Relaxed structures: Pna21 ZnSiN2(010) on P2/c GdTaO4(001)

1 cell of ZnSiN2(010) on 1 of GdTaO4(001), with [001] along [100]; the film is strained by +4.5% and +2.4% in the plane and −2.0% along its normal. The learned potential PET-MAD placed the film on the substrate, for up to three pairs of terminations. DFT then relaxed up to 6 Å on each side of the interface, with the rest of the substrate held and the rest of the film rigid, and the same atoms of each slab alone.

The interface (7 Gd, 24 N, 28 O, 12 Si, 7 Ta and 12 Zn atoms), relaxed in r2SCAN+rVV10:
90
Lattice="5.141 0 0 0 5.4617 0 0 0 50.4" pbc="T T F"
O 0.25 2.74 7.231
O 3.376 5.14 7.414
Gd 1.882 1.294 8.33
Ta 4.482 3.945 8.278
O 0.667 5.08 9.027
O 3.162 2.975 9.368
O 0.49 2.45 9.834
O 3.096 0.409 10.098
Ta 4.282 1.624 10.922
Gd 1.693 4.163 10.913
O 0.291 0.396 11.721
O 2.929 2.407 12.137
O 0.17 3.023 12.341
O 2.782 5.005 12.763
Gd 1.393 1.283 13.546
Ta 3.963 3.785 13.546
O 0.004 5.005 14.328
O 2.629 3.068 14.823
O 4.988 2.394 14.913
O 2.472 0.457 15.408
Ta 3.654 1.676 16.19
Gd 1.083 4.179 16.19
O 4.835 0.457 16.973
O 2.32 2.394 17.468
O 4.678 3.068 17.557
O 2.163 5.005 18.053
Gd 0.774 1.283 18.835
Ta 3.344 3.785 18.835
O 4.526 5.005 19.618
O 2.006 3.036 20.086
O 4.375 2.416 20.245
O 1.881 0.422 20.662
Ta 3.016 1.643 21.466
Gd 0.49 4.15 21.49
O 4.243 0.446 22.218
O 1.742 2.417 22.697
O 4.109 3.076 23.019
O 1.588 5.043 23.294
Gd 0.23 1.208 24.017
Ta 2.804 3.855 24.233
O 3.601 5.413 24.888
O 1.106 3.229 25.061
N 3.687 2.877 25.991
Zn 2.81 1.096 26.367
Si 0.247 2.837 26.411
N 0.773 1.154 26.499
Zn 2.858 3.719 27.73
N 0.76 3.889 27.683
Si 0.261 0.122 27.809
N 3.639 0.17 27.97
N 1.067 0.809 29.209
Si 2.83 0.878 29.348
Zn 0.268 2.724 29.353
N 3.322 2.594 29.472
N 3.323 5.319 30.709
Si 2.838 3.611 30.847
Zn 0.263 5.457 30.875
N 1.076 3.537 31.015
N 3.644 2.905 32.231
Zn 2.835 0.978 32.38
Si 0.266 2.832 32.391
N 0.75 1.121 32.545
N 0.752 3.852 33.756
Si 0.267 0.101 33.912
Zn 2.837 3.71 33.921
N 3.645 0.177 34.068
N 1.074 0.808 35.291
Si 2.837 0.882 35.448
Zn 0.268 2.736 35.438
N 3.323 2.593 35.605
N 3.322 5.323 36.812
Zn 0.268 0.003 36.979
Si 2.837 3.613 36.969
N 1.075 3.536 37.128
N 3.644 2.905 38.348
Zn 2.834 0.986 38.483
Si 0.27 2.835 38.513
N 0.754 1.125 38.653
N 0.751 3.85 39.879
Si 0.264 0.101 40.011
Zn 2.831 3.738 39.985
N 3.634 0.197 40.161
N 1.062 0.786 41.417
Si 2.824 0.865 41.583
Zn 0.246 2.651 41.66
N 3.347 2.553 41.769
Si 2.615 3.756 42.763
Zn 0.143 5.167 42.921
N 3.358 5.273 42.863
N 1.064 3.533 43.223

The strained slab of Pna21 ZnSiN2(010) alone (24 N, 12 Si and 12 Zn atoms), relaxed in r2SCAN+rVV10:
48
Lattice="5.141 0 0 0 5.4617 0 0 0 30.24" pbc="T T F"
N 3.621 2.904 6.577
N 0.782 1.175 6.94
Zn 2.718 1.255 6.874
Si 0.037 2.69 7.022
N 0.773 3.889 8.023
Zn 2.812 3.794 8.133
Si 0.251 0.114 8.211
N 3.632 0.189 8.387
N 1.061 0.778 9.637
Si 2.829 0.875 9.786
Zn 0.256 2.695 9.811
N 3.316 2.585 9.925
N 3.321 5.311 11.144
Si 2.837 3.602 11.285
Zn 0.258 5.448 11.312
N 1.071 3.528 11.449
N 3.641 2.899 12.673
Zn 2.832 0.973 12.821
Si 0.263 2.827 12.832
N 0.747 1.115 12.986
N 0.749 3.846 14.198
Si 0.264 0.095 14.353
Zn 2.834 3.704 14.362
N 3.642 0.171 14.509
N 1.071 0.803 15.732
Si 2.834 0.877 15.89
Zn 0.265 2.73 15.879
N 3.32 2.587 16.046
N 3.319 5.318 17.253
Si 2.834 3.608 17.41
Zn 0.265 5.46 17.42
N 1.072 3.531 17.569
N 3.641 2.899 18.79
Zn 2.831 0.98 18.924
Si 0.267 2.83 18.954
N 0.751 1.12 19.094
N 0.748 3.844 20.32
Zn 2.828 3.733 20.427
Si 0.261 0.095 20.452
N 3.631 0.191 20.602
N 1.06 0.78 21.858
Si 2.821 0.86 22.025
Zn 0.243 2.646 22.101
N 3.344 2.548 22.21
Si 2.612 3.75 23.204
N 3.355 5.267 23.304
Zn 0.14 5.161 23.362
N 1.061 3.528 23.665

The interface (7 Gd, 24 N, 28 O, 12 Si, 7 Ta and 12 Zn atoms), relaxed in r2SCAN+rVV10:
90
Lattice="5.141 0 0 0 5.4617 0 0 0 50.4" pbc="T T F"
O 0.25 2.74 7.233
O 3.376 5.14 7.416
Gd 1.882 1.294 8.333
Ta 4.482 3.945 8.28
O 0.667 5.08 9.03
O 3.162 2.975 9.37
O 0.49 2.45 9.836
O 3.096 0.409 10.1
Ta 4.282 1.624 10.925
Gd 1.693 4.163 10.915
O 0.291 0.396 11.723
O 2.929 2.407 12.139
O 0.17 3.023 12.343
O 2.782 5.005 12.765
Gd 1.393 1.283 13.548
Ta 3.963 3.785 13.548
O 0.004 5.005 14.331
O 2.629 3.068 14.826
O 4.988 2.394 14.915
O 2.472 0.457 15.41
Ta 3.654 1.676 16.193
Gd 1.083 4.179 16.193
O 4.835 0.457 16.975
O 2.32 2.394 17.471
O 4.678 3.068 17.56
O 2.163 5.005 18.055
Gd 0.774 1.283 18.838
Ta 3.344 3.785 18.838
O 4.526 5.005 19.62
O 2.003 3.06 20.091
O 4.362 2.408 20.23
O 1.843 0.462 20.721
Ta 3.016 1.705 21.494
Gd 0.458 4.175 21.487
O 4.227 0.443 22.243
O 1.635 2.524 22.665
O 4.035 2.941 22.908
O 1.723 5.102 23.313
Gd 0.229 1.27 23.997
Ta 2.787 3.888 24.23
O 4.465 4.603 24.676
O 2.269 2.152 25.083
N 2.196 4.966 26.068
Si 2.749 1.146 26.355
N 4.491 1.309 26.41
Zn 0.204 4.831 26.419
N 1.914 1.914 27.68
Zn 2.706 3.84 27.737
Si 0.148 1.99 27.795
N 4.79 3.695 27.976
N 4.799 0.967 29.169
Si 0.147 4.723 29.336
Zn 2.717 1.107 29.354
N 1.911 4.642 29.468
N 4.479 4.014 30.71
Zn 0.145 2.09 30.846
Si 2.715 3.942 30.853
N 2.228 2.235 31.015
N 2.23 4.965 32.219
Si 2.715 1.213 32.375
Zn 0.143 4.823 32.386
N 4.478 1.29 32.535
N 1.908 1.921 33.755
Si 0.146 1.994 33.914
Zn 2.718 3.848 33.903
N 4.803 3.705 34.068
N 4.8 0.974 35.28
Zn 2.716 1.116 35.444
Si 0.145 4.725 35.435
N 1.908 4.649 35.591
N 4.478 4.018 36.815
Zn 0.143 2.091 36.961
Si 2.715 3.944 36.972
N 2.229 2.233 37.128
N 2.23 4.965 38.336
Si 2.716 1.214 38.497
Zn 0.144 4.82 38.494
N 4.482 1.281 38.642
N 1.915 1.91 39.881
Si 0.15 1.981 40.021
Zn 2.712 3.834 39.965
N 4.81 3.703 40.158
N 4.789 0.963 41.398
Si 0.116 4.726 41.558
Zn 2.723 1.06 41.661
N 1.884 4.675 41.737
Si 2.783 3.623 42.746
Zn 0.262 2.212 42.945
N 4.422 3.947 42.861
N 2.147 2.184 43.219

The strained slab of Pna21 ZnSiN2(010) alone (24 N, 12 Si and 12 Zn atoms), relaxed in r2SCAN+rVV10:
48
Lattice="5.141 0 0 0 5.4617 0 0 0 30.24" pbc="T T F"
N 2.15 4.923 6.579
Zn 0.26 4.947 6.849
N 4.42 1.231 6.928
Si 2.781 0.907 7.036
N 1.879 1.958 8.052
Zn 2.719 3.807 8.138
Si 0.112 2.008 8.228
N 4.78 3.707 8.397
N 4.806 0.985 9.629
Zn 2.707 1.118 9.823
Si 0.143 4.728 9.77
N 1.905 4.656 9.914
N 4.474 4.025 11.149
Zn 0.139 2.104 11.296
Si 2.71 3.958 11.293
N 2.223 2.248 11.458
N 2.226 4.975 12.665
Si 2.712 1.224 12.822
Zn 0.139 4.833 12.832
N 4.474 1.3 12.981
N 1.904 1.932 14.201
Zn 2.714 3.859 14.349
Si 0.142 2.005 14.361
N 4.799 3.716 14.515
N 4.796 0.985 15.726
Zn 2.712 1.127 15.891
Si 0.141 4.736 15.882
N 1.904 4.66 16.038
N 4.474 4.028 17.261
Zn 0.139 2.101 17.407
Si 2.711 3.955 17.418
N 2.226 2.244 17.575
N 2.226 4.975 18.782
Si 2.712 1.224 18.944
Zn 0.14 4.831 18.94
N 4.478 1.292 19.088
N 1.911 1.921 20.328
Zn 2.708 3.844 20.412
Si 0.146 1.991 20.467
N 4.806 3.713 20.604
N 4.785 0.974 21.845
Si 0.112 4.736 22.004
Zn 2.719 1.071 22.108
N 1.88 4.686 22.184
Si 2.779 3.634 23.192
N 4.418 3.958 23.307
Zn 0.258 2.222 23.391
N 2.143 2.194 23.665
